Relaxed crystal structures

CuC2NH2Br (P-1), relaxed in r2SCAN+D4:
{"group": "P-1", "cell": {"a": 3.794, "b": 6.937, "c": 7.747, "alpha": 109.22, "beta": 99.26, "gamma": 95.36}, "sites": [["Cu", "2i", 0.1989, 0.4421, 0.3717], ["C", "2i", 0.1119, 0.8267, 0.0101], ["C", "2i", 0.1856, 0.0065, 0.1642], ["N", "2i", 0.0744, 0.182, 0.1558], ["H", "2i", 0.205, 0.6867, 0.0189], ["H", "2i", 0.3344, 0.011, 0.2973], ["Br", "2i", 0.2738, 0.3361, 0.6516]]}

CuAl2O3(OH) (P21/m), relaxed in r2SCAN+D4:
{"group": "P2_1/m", "cell": {"a": 4.92, "b": 2.84, "c": 10.17, "beta": 99.39}, "sites": [["Cu", "2e", 0.2513, 0.25, -0.002], ["O", "2e", 0.3139, 0.25, 0.183], ["O", "2e", 0.8104, 0.75, 0.1871], ["Al", "2e", 0.0168, 0.25, 0.2825], ["Al", "2e", 0.5056, 0.75, 0.2789], ["O", "2e", 0.709, 0.25, 0.3779], ["O", "2e", 0.2118, 0.75, 0.3752], ["H", "2e", 0.7407, 0.25, 0.4829]]}

CuGa2O3(OH) (P21/m), relaxed in r2SCAN+D4:
{"group": "P2_1/m", "cell": {"a": 5.138, "b": 2.966, "c": 10.341, "beta": 99.67}, "sites": [["Cu", "2e", 0.2525, 0.25, -0.0027], ["O", "2e", 0.3126, 0.25, 0.1782], ["O", "2e", 0.8088, 0.75, 0.1839], ["Ga", "2e", 0.017, 0.25, 0.2818], ["Ga", "2e", 0.5047, 0.75, 0.277], ["O", "2e", 0.7092, 0.25, 0.379], ["O", "2e", 0.2128, 0.75, 0.376], ["H", "2e", 0.7393, 0.25, 0.4812]]}

CuRh2O3(OH) (P21/m), relaxed in r2SCAN+D4:
{"group": "P2_1/m", "cell": {"a": 5.361, "b": 3.094, "c": 10.183, "beta": 100.13}, "sites": [["Cu", "2e", 0.2494, 0.25, -0.0003], ["O", "2e", 0.3105, 0.25, 0.1814], ["O", "2e", 0.8108, 0.75, 0.1816], ["Rh", "2e", 0.0126, 0.25, 0.2814], ["Rh", "2e", 0.5088, 0.75, 0.2809], ["O", "2e", 0.7097, 0.25, 0.3793], ["O", "2e", 0.2106, 0.75, 0.379], ["H", "2e", 0.7446, 0.25, 0.4877]]}

CuAlO(OH)2 (P21), relaxed in r2SCAN+D4:
{"group": "P2_1", "cell": {"a": 4.992, "b": 2.856, "c": 8.035, "beta": 82.39}, "sites": [["Al", "2a", 0.7445, 0.25, -0.0068], ["O", "2a", 0.394, 0.2495, 0.1214], ["O", "2a", 0.8904, 0.7498, 0.1173], ["Cu", "2a", 0.3478, 0.2857, 0.3587], ["O", "2a", 0.231, 0.4306, 0.5856], ["H", "2a", 0.8398, 0.799, 0.2515], ["H", "2a", 0.129, 0.719, 0.5805]]}

CuAl2O3(OH) (Pmn21), relaxed in r2SCAN+D4:
{"group": "Pmn2_1", "cell": {"a": 2.84, "b": 10.035, "c": 4.92}, "sites": [["Cu", "2a", 0, 0.9981, 0], ["O", "2a", 0, 0.1831, 0.0026], ["O", "2a", 0, 0.813, 0.9973], ["Al", "2a", 0, 0.2823, 0.6717], ["Al", "2a", 0, 0.721, 0.6618], ["O", "2a", 0, 0.3779, 0.3321], ["O", "2a", 0, 0.6248, 0.335], ["H", "2a", 0, 0.483, 0.3323]]}

CuAl2O3(OH) (P21/c), relaxed in r2SCAN+D4:
{"group": "P2_1/a", "cell": {"a": 4.92, "b": 5.682, "c": 10.175, "beta": 99.24}, "sites": [["Cu", "4e", 0.255, 0.1251, 0.0008], ["O", "4e", 0.3162, 0.1275, 0.1859], ["O", "4e", 0.3066, 0.6226, 0.1838], ["Al", "4e", 0.0134, 0.1206, 0.279], ["Al", "4e", 0.0059, 0.6295, 0.2818], ["O", "4e", 0.7099, 0.1255, 0.3776], ["O", "4e", 0.7064, 0.6245, 0.3747], ["H", "4e", 0.7459, 0.1252, 0.4819]]}

CuAl2O3(OH) (Cm), relaxed in r2SCAN+D4:
{"group": "Cm", "cell": {"a": 13.795, "b": 2.865, "c": 3.647, "beta": 95.89}, "sites": [["Al", "2a", 0.0628, 0, 0.0319], ["O", "2a", 0.0448, 0, 0.5266], ["O", "2a", 0.6591, 0, 0.0809], ["Al", "2a", 0.4392, 0, 0.4844], ["O", "2a", 0.4718, 0, 0.9983], ["O", "2a", 0.8555, 0, 0.4529], ["Cu", "2a", 0.7731, 0, 0.8225], ["H", "2a", 0.6906, 0, 0.3381]]}

CuGaAlO3(OH) (Pmn21), relaxed in r2SCAN+D4:
{"group": "Pmn2_1", "cell": {"a": 2.9, "b": 10.089, "c": 5.033}, "sites": [["Cu", "2a", 0, 0.9975, 0], ["O", "2a", 0, 0.1809, 0.9926], ["O", "2a", 0, 0.8141, 0.007], ["Al", "2a", 0, 0.2823, 0.6719], ["Ga", "2a", 0, 0.7203, 0.6635], ["O", "2a", 0, 0.3802, 0.3446], ["O", "2a", 0, 0.6235, 0.3273], ["H", "2a", 0, 0.4865, 0.3369]]}

CuGa2O3(OH) (P21/c), relaxed in r2SCAN+D4:
{"group": "P2_1/a", "cell": {"a": 5.138, "b": 5.933, "c": 10.342, "beta": 99.48}, "sites": [["Cu", "4e", 0.2576, 0.1253, 0.001], ["O", "4e", 0.3163, 0.1282, 0.1822], ["O", "4e", 0.3037, 0.6222, 0.1796], ["Ga", "4e", 0.0131, 0.1203, 0.2773], ["Ga", "4e", 0.0051, 0.6298, 0.2808], ["O", "4e", 0.7103, 0.1255, 0.3786], ["O", "4e", 0.7062, 0.6243, 0.3756], ["H", "4e", 0.7457, 0.1253, 0.4803]]}

CuGa2O3(OH) (P1), relaxed in r2SCAN+D4:
{"group": "P1", "cell": {"a": 4.402, "b": 4.892, "c": 5.717, "alpha": 61.34, "beta": 62.88, "gamma": 87.81}, "sites": [["Cu", "1a", 0.98, 0.985, 0.97], ["Ga", "1a", 0.3954, 0.444, 0.1336], ["Ga", "1a", 0.1791, 0.659, 0.6207], ["O", "1a", 0.0553, 0.0486, 0.3986], ["O", "1a", 0.5015, 0.5905, 0.3306], ["O", "1a", 0.317, 0.7628, 0.8354], ["O", "1a", 0.7765, 0.3421, 0.9048], ["H", "1a", 0.8108, 0.0468, 0.5221]]}

CuGa2O3(OH) (Pmn21), relaxed in r2SCAN+D4:
{"group": "Pmn2_1", "cell": {"a": 2.966, "b": 10.195, "c": 5.136}, "sites": [["Cu", "2a", 0, 0.9974, 0], ["O", "2a", 0, 0.1784, 0.003], ["O", "2a", 0, 0.8163, 0.9969], ["Ga", "2a", 0, 0.2816, 0.6721], ["Ga", "2a", 0, 0.7229, 0.6615], ["O", "2a", 0, 0.379, 0.3319], ["O", "2a", 0, 0.624, 0.3357], ["H", "2a", 0, 0.4813, 0.3322]]}
